Relaxed surfaces of Y3AlN2 (P63/mmc)

Miller indices refer to the conventional cell with roughly a = 3.5 Å, c = 21.0 Å. A slab's termination, or an adsorbate's site, needn't be the most stable one. Unless it was free, the lattice is the bulk crystal's, which may come from another functional.

A (10-12) slab (8 Al, 16 N and 24 Y atoms), relaxed in r2SCAN with the first 22 atoms held:
48
Lattice="3.4818 0 0 0 21.8874 0 0 0 29.373" pbc="T T F"
N 1.741 7.334 11.871
Y 1.741 0.699 12.061
N 0 21.066 12.671
Y 1.741 11.366 13.027
Y 0 8.451 13.237
Y 1.741 19.395 13.237
Y 1.741 5.536 13.447
N 0 17.724 13.804
Y 1.741 16.203 14.413
N 1.741 9.568 14.603
Al 1.741 2.564 14.686
Al 0 13.508 14.686
N 0 6.503 14.77
Y 0 21.756 14.96
N 1.741 20.235 15.569
Y 0 10.535 15.926
Y 1.741 7.62 16.136
Y 0 18.564 16.136
Y 0 4.705 16.346
N 1.741 16.893 16.702
Y 0 15.372 17.312
N 0 8.738 17.502
Y 1.741 7.185 7.825
N 0 7.999 8.945
Y 0 1.412 9.152
Al 1.741 4.043 9.286
N 1.741 21.881 9.835
Y 0 20.212 10.448
Y 1.741 9.249 10.473
Y 0 6.311 10.618
N 1.741 18.597 11.008
Y 0 17.076 11.504
Al 0 3.397 11.601
N 0 10.21 11.728
Al 1.741 14.321 12.164
Al 0 1.75 17.209
N 1.741 5.862 17.645
Al 1.741 12.675 17.772
Y 1.741 20.883 17.869
N 0 19.362 18.365
Y 1.741 9.761 18.755
Y 0 6.823 18.9
Y 1.741 17.747 18.925
N 0 16.079 19.538
Al 0 12.028 20.087
Y 1.741 14.659 20.221
N 1.741 8.072 20.428
Y 0 8.887 21.548
